Relaxed structures from a DFT study of the aqueous equilibrium [Cd(H2O)7]²⁺ + C6H4O2²⁻ ⇌ [Cd(C6H4O2)(H2O)3] + 4 H2O; ligand, in any protonation state: catecholate

They can include metastable forms and fragments. Learned potentials proposed many of the starting structures.

A dissolved species (6 C, 1 Cd, 10 H and 5 O atoms, singlet), relaxed in B3LYP-D4 in a continuum of water:
22
pbc="F F F"
Cd -0.497 -1.481 0.334
O 1.243 -0.352 -0.386
C 0.976 0.96 -0.415
C 1.933 1.891 -0.856
C 1.664 3.269 -0.892
C 0.415 3.74 -0.48
C -0.558 2.83 -0.035
C -0.314 1.446 0.011
O -1.248 0.588 0.437
H 2.908 1.512 -1.176
H 2.433 3.964 -1.242
H 0.189 4.81 -0.502
H -1.54 3.189 0.29
O -1.455 -2.263 2.323
O -2.129 -2.551 -0.962
O 0.665 -3.543 0.382
H -1.838 -2.699 -1.877
H -1.688 -1.54 2.929
H 0.418 -4.096 -0.378
H -2.349 -3.435 -0.622
H -0.849 -2.83 2.826
H 1.623 -3.409 0.291

A dissolved species (6 C, 1 Cd, 12 H and 6 O atoms, singlet), relaxed in B3LYP-D4 in a continuum of water:
25
pbc="F F F"
Cd 1.247 -1.757 -0.254
O -0.746 -0.969 -0.03
C -1.139 0.176 0.519
C -2.05 0.193 1.599
C -2.52 1.386 2.156
C -2.086 2.616 1.653
C -1.175 2.634 0.59
C -0.713 1.442 0.033
O 0.203 1.452 -1.007
H -2.39 -0.772 1.987
H -3.229 1.35 2.988
H -2.445 3.555 2.079
H -0.815 3.582 0.178
O 1.336 -0.706 -2.422
O 0.074 -3.649 -1.309
O 2.908 -2.918 0.343
O 2.315 0.319 0.524
H 1.837 0.953 -0.047
H 0.907 0.132 -2.148
H -0.68 -3.326 -1.829
H 2.71 -3.841 0.127
H 2.238 -0.458 -2.68
H 0.64 -4.105 -1.952
H 3.238 0.351 0.227
H 0.336 2.36 -1.325

A dissolved species (6 C, 1 Cd, 8 H and 4 O atoms, singlet), relaxed in B3LYP-D4 in a continuum of water:
19
pbc="F F F"
Cd 1.395 -0.689 2.094
O -0.079 -1.526 0.374
C -0.721 -0.456 -0.221
C -1.414 -0.577 -1.422
C -2.06 0.539 -1.971
C -1.999 1.765 -1.301
C -1.295 1.882 -0.098
C -0.633 0.778 0.476
O 0.043 0.885 1.62
H -1.446 -1.55 -1.92
H -2.605 0.443 -2.913
H -2.501 2.643 -1.717
H -1.239 2.842 0.424
O 2.278 -1.988 3.446
O 2.994 -0.067 0.434
H 0.024 -2.274 -0.236
H 3.201 -2.105 3.173
H 3.52 -0.818 0.114
H 2.535 0.271 -0.353

A dissolved species (6 C, 1 Cd, 10 H and 5 O atoms, singlet), relaxed in B3LYP-D4 in a continuum of water:
22
pbc="F F F"
Cd -1.076 -0.929 -0.817
O -0.353 1.137 -0.655
C 0.573 1.239 0.307
C 1.198 2.465 0.594
C 2.167 2.585 1.602
C 2.53 1.461 2.348
C 1.921 0.224 2.081
C 0.948 0.077 1.077
O 0.374 -1.107 0.831
H 0.905 3.339 0.004
H 2.631 3.556 1.797
H 3.283 1.536 3.138
H 2.199 -0.663 2.66
O -2.822 -2.209 0.071
O -2.687 -0.34 -2.442
O -0.419 -2.582 -2.342
H -2.672 -0.94 -3.206
H 0.369 -3.062 -2.038
H -2.719 -2.36 1.025
H -2.503 0.54 -2.81
H -3.682 -1.767 -0.023
H -0.165 -2.201 -3.199

A dissolved species (6 C, 1 Cd, 12 H and 6 O atoms, singlet), relaxed in B3LYP-D4 in a continuum of water:
25
pbc="F F F"
Cd -1.084 -1.82 -0.188
O 2.127 -0.194 0.449
C 1.31 0.903 0.597
C 1.747 2.167 0.214
C 0.887 3.267 0.345
C -0.399 3.085 0.862
C -0.836 1.808 1.244
C 0.005 0.687 1.114
O -0.357 -0.558 1.434
H 2.758 2.284 -0.186
H 1.228 4.261 0.044
H -1.073 3.939 0.97
H -1.842 1.66 1.646
O -2.484 -3.228 -0.915
O 0.267 -3.611 0.797
O 0.717 -1.443 -1.73
O -2.085 0.167 -1.273
H -1.765 0.948 -0.787
H -3.196 -2.739 -1.354
H 1.084 -2.284 -2.046
H 1.147 -3.273 1.028
H -1.714 0.264 -2.165
H 0.436 -4.325 0.161
H 1.43 -1.039 -1.193
H 1.693 -0.925 0.932

A dissolved species (6 C, 1 Cd, 8 H and 4 O atoms, singlet), relaxed in B3LYP-D4 in a continuum of water:
19
pbc="F F F"
Cd 0.152 -1.938 0.069
O -0.371 -0.338 -1.301
C -0.197 0.846 -0.693
C -0.468 2.051 -1.362
C -0.29 3.297 -0.741
C 0.168 3.352 0.578
C 0.445 2.162 1.268
C 0.274 0.903 0.667
O 0.541 -0.227 1.342
H -0.827 1.996 -2.395
H -0.511 4.215 -1.292
H 0.313 4.315 1.076
H 0.804 2.194 2.301
O -1.357 -3.536 0.713
O 1.671 -3.552 -0.449
H -1.395 -4.287 0.097
H -2.267 -3.197 0.76
H 1.283 -4.269 -0.979
H 2.035 -3.986 0.341

A dissolved species (6 C, 1 Cd, 10 H and 5 O atoms, singlet), relaxed in B3LYP-D4 in a continuum of water:
22
pbc="F F F"
Cd 1.132 0.756 -0.837
O -0.719 1.118 0.304
C -1.231 -0.039 0.742
C -2.406 -0.074 1.513
C -2.951 -1.281 1.979
C -2.316 -2.488 1.676
C -1.141 -2.48 0.907
C -0.576 -1.285 0.428
O 0.545 -1.291 -0.305
H -2.895 0.878 1.746
H -3.867 -1.269 2.577
H -2.727 -3.437 2.031
H -0.636 -3.42 0.663
O 2.75 1.94 0.378
O 2.959 0.17 -2.211
O 0.716 2.247 -2.591
H 3.557 -0.452 -1.765
H 1.515 2.726 -2.869
H 3.184 2.63 -0.15
H 2.36 2.409 1.134
H 0.081 2.938 -2.338
H 2.669 -0.296 -3.012

A dissolved species (6 C, 1 Cd, 10 H and 5 O atoms, singlet), relaxed in B3LYP-D4 in a continuum of water:
22
pbc="F F F"
Cd -0.176 -1.576 0.359
O 1.349 -0.142 -0.33
C 0.831 1.09 -0.406
C 1.608 2.187 -0.819
C 1.076 3.483 -0.901
C -0.262 3.703 -0.566
C -1.059 2.625 -0.151
C -0.551 1.318 -0.059
O -1.321 0.298 0.341
H 2.656 2.003 -1.079
H 1.712 4.312 -1.226
H -0.692 4.707 -0.625
H -2.109 2.787 0.114
O 1.224 -2.781 1.809
O -0.232 -3.218 -1.304
O -1.862 -2.846 1.415
H -2.735 -2.436 1.299
H -0.027 -2.855 -2.182
H 1.277 -3.72 1.566
H -1.728 -2.877 2.377
H -1.118 -3.608 -1.393
H 2.138 -2.455 1.76

A dissolved species (6 C, 1 Cd, 14 H and 7 O atoms, singlet), relaxed in B3LYP-D4 in a continuum of water:
28
pbc="F F F"
Cd -0.348 -1.498 0.008
O 1.318 0.055 -0.288
C 0.915 1.309 -0.042
C 1.794 2.399 -0.161
C 1.378 3.715 0.096
C 0.058 3.959 0.482
C -0.838 2.886 0.607
C -0.446 1.56 0.355
O -1.304 0.539 0.476
H 2.826 2.196 -0.464
H 2.089 4.54 -0.006
H -0.282 4.978 0.686
H -1.875 3.065 0.909
O 0.703 -1.579 -2.295
O 1.739 -2.154 1.186
O -0.776 -3.77 -0.142
O -2.52 -1.204 -1.159
O -1.435 -1.504 2.228
H -2.403 -1.113 -2.117
H -2.296 -1.953 2.222
H 0.034 -4.295 -0.028
H 2.249 -2.823 0.703
H 1.183 -0.839 -1.845
H -1.625 -0.574 1.965
H -1.117 -4.019 -1.017
H 2.028 -1.289 0.815
H -2.405 -0.296 -0.793
H 1.356 -2.291 -2.382

A dissolved species (6 C, 1 Cd, 12 H and 6 O atoms, singlet), relaxed in B3LYP-D4 in a continuum of water:
25
pbc="F F F"
Cd -0.241 -1.422 1.647
O 1.436 1.436 0.4
C 0.885 1.058 -0.802
C 0.543 2.037 -1.732
C -0.057 1.674 -2.946
C -0.309 0.326 -3.216
C 0.034 -0.657 -2.279
C 0.638 -0.32 -1.052
O 0.982 -1.229 -0.137
H 0.748 3.084 -1.496
H -0.323 2.446 -3.672
H -0.776 0.032 -4.16
H -0.16 -1.714 -2.484
O 1.825 -0.413 2.64
O -0.908 0.856 2.008
O -2.202 -1.556 0.187
O -0.963 -2.701 3.157
H 1.727 0.643 0.897
H 2.54 -1.055 2.776
H 1.694 0.01 3.504
H -0.215 1.377 1.555
H -1.73 1.065 1.537
H -2.937 -1.014 0.515
H -1.964 -1.16 -0.668
H -0.265 -2.804 3.82

A dissolved species (6 C, 1 Cd, 10 H and 5 O atoms, singlet), relaxed in B3LYP-D4 in a continuum of water:
22
pbc="F F F"
Cd -1.472 -0.615 -0.419
O -0.331 0.108 1.312
C 0.911 0.449 0.949
C 1.833 0.956 1.882
C 3.138 1.319 1.514
C 3.545 1.178 0.185
C 2.644 0.674 -0.767
C 1.331 0.303 -0.424
O 0.481 -0.177 -1.34
H 1.503 1.062 2.921
H 3.827 1.709 2.268
H 4.558 1.456 -0.12
H 2.953 0.56 -1.811
O -1.876 -2.749 -1.285
O -2.942 0.473 -1.887
O -3.434 -1.013 0.839
H -3.449 1.17 -1.438
H -4.136 -0.382 0.61
H -1.056 -3.199 -1.549
H -2.464 0.93 -2.598
H -3.275 -0.876 1.788
H -2.288 -3.336 -0.63

A dissolved species (6 C, 1 Cd, 10 H and 5 O atoms, singlet), relaxed in B3LYP-D4 in a continuum of water:
22
pbc="F F F"
Cd -0.435 -1.529 0.402
O 1.273 -0.396 -0.388
C 0.994 0.913 -0.425
C 1.921 1.845 -0.923
C 1.639 3.22 -0.965
C 0.407 3.687 -0.503
C -0.537 2.777 -0.001
C -0.28 1.395 0.053
O -1.186 0.537 0.535
H 2.884 1.468 -1.283
H 2.386 3.916 -1.359
H 0.172 4.755 -0.529
H -1.506 3.132 0.363
O -1.509 -2.318 2.331
O -1.927 -2.692 -0.985
O 0.805 -3.521 0.602
H -2.709 -2.157 -1.201
H -1.903 -1.592 2.842
H 0.316 -4.292 0.27
H -1.531 -2.915 -1.844
H -0.888 -2.747 2.943
H 1.612 -3.485 0.063

A dissolved species (6 C, 1 Cd, 10 H and 5 O atoms, singlet), relaxed in B3LYP-D4 in a continuum of water:
22
pbc="F F F"
Cd -0.523 -1.506 0.316
O 1.073 -0.401 -0.718
C 0.878 0.919 -0.609
C 1.763 1.84 -1.196
C 1.571 3.227 -1.086
C 0.472 3.717 -0.377
C -0.427 2.818 0.218
C -0.258 1.426 0.123
O -1.121 0.578 0.696
H 2.621 1.445 -1.75
H 2.281 3.913 -1.556
H 0.307 4.794 -0.281
H -1.292 3.192 0.776
O -1.614 -2.326 2.23
O -2.082 -2.556 -1.074
O 0.679 -3.524 0.492
H -2.065 -2.196 -1.976
H -1.722 -1.635 2.905
H 1.498 -3.488 -0.029
H -1.893 -3.504 -1.177
H -1.116 -3.034 2.671
H 0.969 -3.699 1.403

A dissolved species with 12 outer waters (6 C, 1 Cd, 34 H and 17 O atoms, singlet), relaxed in B3LYP-D4 in a continuum of water:
58
pbc="F F F"
Cd -0.169 0.055 -0.577
O 1.768 1.106 -0.288
C 1.615 2.412 -0.011
C 2.722 3.259 0.157
C 2.56 4.619 0.46
C 1.276 5.151 0.599
C 0.157 4.321 0.433
C 0.299 2.959 0.127
O -0.777 2.163 -0.041
H 3.722 2.829 0.047
H 3.44 5.255 0.586
H 1.136 6.209 0.837
H -0.854 4.725 0.539
O -0.984 -0.921 1.355
O -1.665 -0.394 -2.213
O 1.027 -1.791 -1.384
H -2.595 -0.12 -1.98
H -1.386 -0.162 1.844
H 0.492 -2.222 -2.088
H -1.647 -1.355 -2.428
H -0.24 -1.283 1.91
H 1.857 -1.41 -1.776
O 1.143 -1.91 2.617
H 1.882 -1.302 2.318
H 1.203 -1.968 3.582
O -4.443 0.059 1.126
H -4.108 -0.856 1.047
H -3.692 0.561 1.517
O -2.743 3.088 -1.536
H -3.181 3.799 -1.046
H -1.985 2.791 -0.95
O -1.034 -3.016 -2.71
H -1.153 -3.513 -3.533
H -1.18 -3.658 -1.964
O -4.037 0.663 -1.568
H -4.236 0.469 -0.622
H -3.67 1.581 -1.562
O 1.14 -3.782 0.533
H 1.128 -3.271 1.371
H 1.211 -3.083 -0.156
O -2.182 1.404 2.052
H -2.064 1.962 2.835
H -1.657 1.828 1.308
O -1.353 -4.519 -0.467
H -2.002 -3.905 -0.06
H -0.497 -4.309 -0.021
O 3.009 -0.284 1.638
H 2.546 0.254 0.937
H 3.658 -0.823 1.139
O 3.257 -0.389 -1.951
H 3.874 -0.853 -1.347
H 2.819 0.295 -1.378
O 4.754 -1.802 0.005
H 5.717 -1.712 0.083
H 4.588 -2.758 0.007
O -3.052 -2.417 0.404
H -3.145 -2.108 -0.51
H -2.273 -1.918 0.752

A dissolved species with 12 outer waters (6 C, 1 Cd, 36 H and 18 O atoms, singlet), relaxed in B3LYP-D4 in a continuum of water:
61
pbc="F F F"
Cd -0.209 -1.221 -0.443
O 0.393 1.904 -2.037
C 0.01 1.249 -3.184
C -0.654 1.942 -4.191
C -1.064 1.264 -5.348
C -0.803 -0.103 -5.48
C -0.136 -0.797 -4.46
C 0.285 -0.138 -3.291
O 0.911 -0.758 -2.284
H -0.847 3.01 -4.065
H -1.585 1.807 -6.139
H -1.119 -0.639 -6.379
H 0.069 -1.867 -4.554
O 1.528 0.02 0.623
O -1.422 0.742 0.067
O -2.1 -1.767 -1.925
O -0.744 -2.784 0.918
H 0.944 1.287 -1.52
H 2.354 -0.196 0.12
H 1.644 -0.228 1.572
H -1.132 1.419 -0.57
H -2.375 0.544 -0.118
H -2.851 -1.263 -1.535
H -1.936 -1.367 -2.795
H -0.638 -3.645 0.489
O 2.506 3.745 -1.44
H 1.749 3.33 -1.896
H 2.368 3.47 -0.497
O 3.392 -0.474 -1.28
H 2.55 -0.553 -1.798
H 3.794 0.378 -1.568
O 0.014 3.748 2.607
H -0.399 2.856 2.718
H -0.633 4.264 2.102
O -0.144 -2.602 3.469
H 0.126 -3.461 3.863
H -0.333 -2.762 2.493
O -3.266 -2.141 1.597
H -3.082 -1.693 2.454
H -2.36 -2.441 1.3
O -0.904 1.166 2.779
H -0.064 0.689 2.971
H -1.073 1.011 1.823
O 2.121 2.77 1.076
H 1.378 3.165 1.588
H 1.849 1.842 0.907
O -3.823 -0.38 -0.311
H -3.731 -1.025 0.452
H -4.742 -0.076 -0.323
O 1.35 -0.412 3.272
H 2.027 -0.296 3.954
H 0.895 -1.281 3.452
O 4.47 1.953 -2.127
H 5.273 2.196 -1.642
H 3.803 2.646 -1.883
O -2.337 -0.966 3.971
H -1.946 -0.141 3.607
H -1.585 -1.601 3.941
O 0.603 -5.041 4.602
H 0.1 -5.24 5.408
H 1.53 -5.059 4.887

A dissolved species with 12 outer waters (6 C, 1 Cd, 40 H and 20 O atoms, singlet), relaxed in B3LYP-D4 in a continuum of water:
67
pbc="F F F"
Cd -0.503 -0.267 0.419
O 1.15 2.824 -0.419
C 0.725 2.577 -1.7
C 0.457 3.667 -2.528
C -0.002 3.467 -3.836
C -0.19 2.165 -4.308
C 0.077 1.071 -3.475
C 0.539 1.247 -2.157
O 0.793 0.212 -1.345
H 0.608 4.675 -2.133
H -0.209 4.327 -4.477
H -0.547 1.994 -5.326
H -0.069 0.052 -3.839
O 1.521 0.915 1.472
O -1.122 2.082 1.252
O -2.314 0.465 -1.176
O -1.649 -0.938 2.142
H 1.361 2.001 0.089
H 2.347 0.416 1.557
H 1.337 1.349 2.333
H -0.645 2.684 0.654
H -2.087 2.21 1.078
H -2.977 -0.264 -1.216
H -1.963 0.571 -2.074
H -1.258 -0.614 2.976
O -1.448 -2.505 -0.549
H -2.402 -2.321 -0.683
H -1.408 -3.046 0.276
O 1.263 -2.003 0.878
H 1.056 -2.835 0.426
H 2.057 -1.627 0.413
O 0.514 -2.266 -2.438
H -0.236 -2.516 -1.852
H 0.712 -1.345 -2.126
O 4.529 -2.113 -2.309
H 3.889 -2.866 -2.231
H 5.372 -2.461 -1.983
O -0.287 -0.3 4.652
H -0.04 0.61 4.384
H 0.437 -0.875 4.312
O -4.126 -0.408 1.748
H -4.666 -0.694 2.499
H -3.148 -0.615 1.987
O 1.613 -2.046 3.609
H 2.536 -1.796 3.764
H 1.514 -2.058 2.626
O -3.777 2.074 0.58
H -4.03 1.273 1.097
H -3.415 1.686 -0.243
O -1.365 -3.522 1.998
H -1.5 -2.527 2.152
H -2.188 -3.944 2.283
O -4.051 -1.566 -0.687
H -4.899 -1.774 -1.106
H -4.251 -1.212 0.22
O 3.174 -0.596 -0.404
H 2.394 -0.194 -0.865
H 3.683 -1.082 -1.092
O 2.551 -3.978 -2.052
H 2.514 -4.276 -1.13
H 1.779 -3.354 -2.154
O 3.292 4.596 -0.14
H 2.547 3.964 -0.237
H 4.045 4.043 0.118
O 0.285 2.197 3.563
H -0.361 2.305 2.823
H 0.463 3.084 3.909
